Relaxed surfaces of Ag3P11 (Cm)

Miller indices refer to the conventional cell with roughly a = 13.0 Å, b = 7.6 Å, c = 6.6 Å, beta = 118.8°. A slab's termination, or an adsorbate's site, needn't be the most stable one. Unless it was free, the lattice is the bulk crystal's, which may come from another functional.

A (11-1) slab (9 Ag and 33 P atoms), relaxed in r2SCAN with the first 14 atoms held:
42
Lattice="7.547 0 0 0.9594 7.6295 0 0 0 28.3373" pbc="T T F"
P 4.061 1.152 12.207
Ag 4.416 5.211 12.194
P 6.243 6.969 12.296
P 5.375 2.92 12.458
P 1.198 0.084 13.413
P 2.624 5.643 13.93
P 2.905 1.319 14.075
P 6.462 2.812 14.352
P 6.717 6.89 14.429
Ag 7.979 4.722 14.819
P 7.238 0.842 14.898
P 4.044 0.049 15.567
P 3.902 5.769 15.697
Ag 4.759 3.389 16.143
P 7.801 5.528 7.207
P 1.416 3.655 7.301
P 1.868 7.073 7.333
Ag 7.372 1.672 7.592
P 4.974 4.463 8.367
P 5.368 2.382 8.934
P 6.699 5.618 9.12
P 1.943 3.552 9.398
P 2.623 7.077 9.354
Ag 3.186 1.372 9.834
P 3.453 5.133 9.908
P 7.803 4.335 10.603
P 6.684 2.428 10.688
Ag 8.468 7.619 11.136
Ag 0.722 0.97 17.179
P 1.27 4.565 17.227
P 2.499 2.754 17.318
P 2.628 6.293 17.46
P 5.974 3.533 18.409
P 6.545 1.497 18.927
Ag 4.416 0.362 19.094
P 7.697 4.744 19.125
P 3.821 6.13 19.284
P 2.981 2.649 19.444
P 4.504 4.173 19.991
Ag 2.235 7.444 20.524
P 1.251 3.435 20.602
P 7.411 1.734 20.906

A (010) slab (9 Ag and 33 P atoms), relaxed in r2SCAN:
42
Lattice="6.6367 0 0 -0.3272 11.422 0 0 0 25.8667" pbc="T T F"
P 0.517 10.211 7.324
P 2.694 0.007 7.518
P 6.401 6.79 7.785
P 1.397 8.289 8.085
Ag 4 9.954 8.741
P 1.083 0.289 8.942
P 0.763 5.178 9.062
P 4.882 7.662 9.087
Ag 0.621 2.708 9.255
Ag 3.062 5.995 9.472
P 1.447 8.438 10.336
P 6.067 7.718 10.924
P 1.113 10.568 10.852
P 3.256 11.199 11.04
P 0.024 5.603 11.068
P 3.019 1.938 11.192
P 4.554 4.821 11.199
P 4.992 2.741 11.79
Ag 0.188 0.057 12.933
P 1.699 2.173 12.933
Ag 1.392 4.661 12.933
P 3.647 5.795 12.933
Ag 4.582 8.124 12.933
P 4.13 10.533 12.933
P 4.992 2.741 14.077
P 3.019 1.938 14.674
P 4.554 4.821 14.668
P 0.024 5.603 14.799
P 3.256 11.199 14.826
P 6.067 7.718 14.943
P 1.113 10.568 15.015
P 1.447 8.438 15.53
Ag 3.062 5.995 16.395
Ag 0.621 2.708 16.612
P 0.763 5.178 16.805
P 4.882 7.662 16.779
P 1.083 0.289 16.924
Ag 4 9.954 17.125
P 1.397 8.289 17.782
P 6.401 6.79 18.082
P 2.694 0.007 18.349
P 0.517 10.211 18.543

A (11-1) slab (18 Ag and 66 P atoms), relaxed in r2SCAN with the first 34 atoms held:
84
Lattice="7.6896 0 0 -1.8833 14.9761 0 0 0 29.3821" pbc="T T F"
P -0.388 3.482 11.618
P -1.33 10.97 11.618
P 5.269 4.337 11.748
P 4.327 11.825 11.748
Ag 3.015 3.189 12.194
Ag 2.073 10.677 12.194
Ag 0.096 6.931 13.239
Ag -0.846 14.419 13.239
P 2.068 5.338 13.34
P 3.713 6.776 13.252
P 1.126 12.826 13.34
P 2.772 14.264 13.252
P 5.631 5.693 13.502
P 4.689 13.181 13.502
P 3.238 1.996 14.457
P 2.297 9.484 14.457
P 1.242 1.275 14.975
P 0.301 8.763 14.975
P 4.677 0.456 15.12
P 3.735 7.944 15.12
P 5.66 4.602 15.397
P 4.718 12.09 15.397
P 2.048 4.857 15.474
P 1.106 12.345 15.474
Ag 0.054 3.334 15.864
P 3.802 3.586 15.942
Ag -0.887 10.823 15.864
P 2.861 11.074 15.942
P 2.617 6.656 16.612
P 1.675 14.144 16.612
P 1.526 0.022 16.742
P 0.585 7.51 16.742
Ag 6.02 6.363 17.188
Ag 5.078 13.851 17.188
Ag 0.751 0.417 7.684
P 0.77 3.643 8.23
P -0.154 11.077 8.229
P 6.747 2.261 8.335
P 5.801 9.729 8.341
P 2.459 2.189 8.363
P 1.581 9.694 8.363
Ag 4.563 3.527 8.631
Ag 3.645 11.027 8.646
P -0.664 6.308 9.394
P -1.573 13.756 9.496
P 5.02 5.611 9.973
P 4.072 13.111 9.978
P 0.729 4.759 10.125
P -0.165 12.191 10.146
P 2.618 1.465 10.43
P 1.665 8.951 10.397
P 5.776 9.185 10.438
P 6.724 1.695 10.459
Ag 4.71 0.182 10.866
Ag 3.761 7.664 10.855
P -0.16 7.876 10.941
P 0.798 0.402 10.989
Ag 4.044 2.597 18.23
P -0.992 9.944 18.229
P 6.041 1.036 18.335
P -0.018 2.497 18.264
P 5.058 8.497 18.307
Ag 3.056 10.14 18.291
P 1.871 1.377 18.498
P 0.901 8.827 18.521
P 6.281 5.197 19.44
P 5.473 12.738 19.439
P 3.382 12.158 19.788
P 4.32 4.396 19.951
Ag 2.836 6.318 20.116
P -0.97 11.065 20.137
P -0.003 3.631 20.162
Ag 2.064 14.113 20.296
P 1.826 0.265 20.383
P 0.918 7.785 20.426
P 5.025 7.945 20.439
P 6.002 0.592 20.471
P 6.787 6.735 21
P 3.276 10.443 20.962
P 5.812 14.247 21.062
P 5.333 9.875 21.457
Ag 2.913 2.019 21.614
P 6.5 2.412 21.656
P 4.684 3.622 21.965

A (021) slab (12 Ag and 44 P atoms), relaxed in r2SCAN with the first 20 atoms held:
56
Lattice="7.6896 0 0 2.0635 11.7737 0 0 0 27.3341" pbc="T T F"
P 5.951 4.81 11.301
Ag 2.009 5.071 11.337
P 8.511 7.313 11.405
P 3.18 10.717 11.374
P 6.744 11.108 11.378
P 5.076 7.992 11.884
P 8.227 7.697 13.537
P 6.763 10.638 13.515
P 3.151 10.902 13.552
P 3.509 1.886 13.807
Ag 5.711 4.715 13.786
P 6.194 8.526 13.782
P 2.093 4.85 13.864
Ag 2.792 8.547 14.428
Ag 6.694 0.078 14.513
P 5.009 11.591 14.478
P 5.506 2.32 14.582
P 7.865 5.724 14.55
P 3.738 6.115 14.554
P 2.071 3 15.06
P 0.089 0.133 7.419
P 5.977 3.151 7.393
Ag 2.11 3.191 7.85
P 7.623 9.313 8.013
P 1.961 9.746 7.982
P 7.659 4.379 8.122
P 4.261 4.258 8.188
Ag 7.326 6.847 8.229
P 1.964 0.76 8.338
Ag 6.192 11.334 8.274
P 6.216 1.249 8.534
P 7.701 3.902 10.276
P 4.113 4.112 10.346
Ag 8.741 9.76 10.399
P 1.516 0.985 10.465
P 7.138 1.785 10.533
P 5.089 9.83 10.647
P 6.498 6.875 10.655
Ag 3.921 1.776 11.248
P 5.187 2.624 16.727
P 3.746 5.676 16.701
P 7.815 5.884 16.754
Ag 4.744 11.532 16.896
P 3.19 3.554 16.958
P 2.449 8.636 16.951
P 8.669 11.612 17.018
Ag 7.685 3.358 17.261
Ag 5.823 7.302 17.323
P 1.989 6.572 17.726
P 4.786 0.766 17.783
P 0.657 0.892 17.845
P 4.321 9.235 17.876
P 8.514 9.667 17.995
P 0.778 0.126 19.929
P 3.82 9.83 19.954
P 9.308 10.056 20.073

A (001) slab (6 Ag and 22 P atoms), relaxed in r2SCAN with the first 14 atoms held:
28
Lattice="7.547 0 0 -3.7336 6.5588 0 0 0 24.846" pbc="T T F"
P -0.231 3.211 10.093
P 0.909 5.17 10.093
P 2.172 0.881 10.263
P 4.122 4.235 10.263
P -2.649 5.928 11.409
Ag 3.131 2.567 11.837
Ag -0.945 4.938 13.009
Ag 7.115 0.251 13.165
P 1.304 3.63 13.241
P 4.923 1.525 13.291
P 3.645 0.261 14.532
P 5.39 3.262 14.532
P 0.83 1.953 14.564
P 2.526 4.872 14.564
P -1.377 5.189 7.327
P 2.096 3.169 7.404
Ag -3.536 6.444 7.628
Ag 4.229 1.929 7.812
P 0.895 1.928 8.703
P -1.905 3.624 8.733
P 2.581 4.828 8.703
P -0.279 6.422 8.733
P 2.549 1.595 15.905
P 3.688 3.555 15.905
P -0.578 2.759 16.069
P 1.13 5.696 16.069
Ag 6.138 0.819 17.088
P -0.005 4.391 17.3
